Relaxed surfaces of Ca2Mg2P3 (C2/m)

Miller indices refer to the conventional cell with roughly a = 15.5 Å, b = 4.2 Å, c = 11.6 Å, beta = 126.2°. A slab's termination, or an adsorbate's site, needn't be the most stable one. Unless it was free, the lattice is the bulk crystal's, which may come from another functional.

A (100) slab (8 Ca, 8 Mg and 12 P atoms), relaxed in r2SCAN:
28
Lattice="4.2083 0 0 0 11.6451 0 0 0 27.9856" pbc="T T F"
Ca 0 7.262 7.853
P 0 4.701 8.923
P 2.104 8.44 9.169
Ca 2.104 2.472 9.655
Mg 2.104 5.863 9.814
P 0 0.658 10.088
Mg 0 9.759 10.157
Mg 0 4.477 11.487
Mg 2.104 8.111 11.895
P 0 1.922 11.961
P 2.104 5.599 12.41
Ca 2.104 11.46 12.39
P 0 9.281 12.682
Ca 2.104 2.974 13.801
Ca 0 6.643 14.185
P 2.104 0.336 15.304
P 0 4.018 15.576
Ca 0 9.802 15.596
P 2.104 7.695 16.024
Mg 0 1.506 16.09
Mg 2.104 5.14 16.498
Mg 2.104 11.503 17.828
P 2.104 8.96 17.897
Mg 0 3.754 18.171
Ca 0 7.145 18.33
P 0 1.178 18.817
P 2.104 4.916 19.063
Ca 2.104 2.355 20.133

A (10-1) slab (8 Ca, 8 Mg and 12 P atoms), relaxed in r2SCAN:
28
Lattice="4.2083 0 0 0 12.7036 0 0 0 25.9553" pbc="T T F"
Mg 0 5.232 7.754
P 2.104 3.914 8.239
P 0 7.682 8.349
Ca 0 10.532 8.732
Ca 0 1.946 9
Mg 2.104 6.766 9.23
P 2.104 12.472 9.516
P 2.104 10.539 10.731
Mg 2.104 3.942 10.782
Ca 0 8.374 11.303
P 0 2.844 11.803
P 2.104 6.399 11.821
Ca 0 12.678 11.902
Mg 0 5.219 12.629
Mg 2.104 10.358 13.326
Ca 2.104 2.899 14.054
P 0 9.178 14.135
P 2.104 0.03 14.152
Ca 2.104 7.203 14.652
P 0 5.038 15.224
Mg 0 11.635 15.173
P 0 3.105 16.44
Mg 0 8.811 16.726
Ca 2.104 0.927 16.955
Ca 2.104 5.045 17.223
P 2.104 7.895 17.606
P 0 11.663 17.716
Mg 2.104 10.345 18.201

A (111) slab (12 Ca, 12 Mg and 18 P atoms), relaxed in r2SCAN:
42
Lattice="7.9966 0 0 -2.4667 11.0788 0 0 0 24.7525" pbc="T T F"
Mg 3.155 10.416 7.917
Ca 4.21 7.431 8.046
Mg 6.656 3.29 8.27
P 1.478 8.605 8.426
P 4.851 1.59 8.549
Ca 2.351 0.099 8.761
P 5.362 9.798 8.755
P 5.996 5.564 8.979
P 0.921 2.656 9.206
Ca 3.418 4.039 9.238
P 2.045 6.812 9.683
Mg 7.245 0.885 9.884
Mg 0.254 4.99 10.039
Ca -0.779 8.224 10.345
Ca 3.046 9.33 11.04
Mg 4.469 1.473 11.129
Mg 5.487 5.507 11.477
P 0.203 10.72 11.736
P 3.759 3.73 12.115
Ca 1.213 2.307 12.161
P 6.554 0.796 12.317
P 5.009 7.81 12.435
P -0.192 4.875 12.638
Ca 2.354 6.298 12.591
P 0.898 8.964 13.016
Mg 6.077 3.098 13.276
Mg -0.902 7.132 13.624
Ca -1.946 10.354 13.712
Ca 4.346 0.382 14.407
Mg 3.313 3.615 14.713
Mg 4.319 7.72 14.868
P 1.522 1.793 15.069
Ca 0.15 4.566 15.514
P 2.646 5.949 15.546
P 5.567 3.041 15.773
Ca 1.217 8.507 15.992
P 3.735 9.886 15.997
P -1.284 7.015 16.204
P 2.089 0.001 16.326
Mg 4.908 5.315 16.482
Ca 7.354 1.174 16.706
Mg -2.055 9.268 16.836

A (40-3) slab (12 Ca, 12 Mg and 18 P atoms), relaxed in r2SCAN:
42
Lattice="4.2083 0 0 2.1042 21.0047 0 0 0 24.909" pbc="T T F"
Ca 4.208 3.7 7.798
Mg 2.104 7.653 7.879
Mg 2.104 0.378 8.07
P 4.208 6.358 8.351
P 2.104 20.146 8.436
Ca 4.208 17.842 8.669
P 2.104 15.92 9.07
P 2.104 2.668 9.328
P 2.104 9.665 9.371
Ca 4.208 11.809 9.35
P 2.104 13.763 9.401
Mg 4.208 8.388 9.935
Mg 4.208 1.309 10.081
Ca 2.104 5.68 10.557
Mg 2.104 19.414 10.913
Ca 4.208 15.466 11.071
P 4.208 18.283 11.624
Mg 2.104 12.906 11.854
P 4.208 7.257 12.383
Ca 2.104 9.514 12.35
P 4.208 11.485 12.393
P 4.208 0.741 12.516
P 4.208 4.969 12.526
Ca 2.104 2.711 12.559
Mg 4.208 20.325 13.055
P 2.104 14.948 13.285
Ca 2.104 17.765 13.838
Mg 4.208 13.817 13.996
Ca 2.104 6.546 14.352
Mg 4.208 10.917 14.828
Mg 4.208 3.838 14.974
P 2.104 2.561 15.538
P 4.208 19.468 15.508
Ca 4.208 0.417 15.559
P 2.104 9.558 15.581
P 4.208 17.311 15.839
Ca 2.104 15.388 16.24
P 4.208 13.084 16.473
P 4.208 5.868 16.558
Mg 2.104 11.848 16.839
Mg 2.104 4.573 17.03
Ca 4.208 8.526 17.111
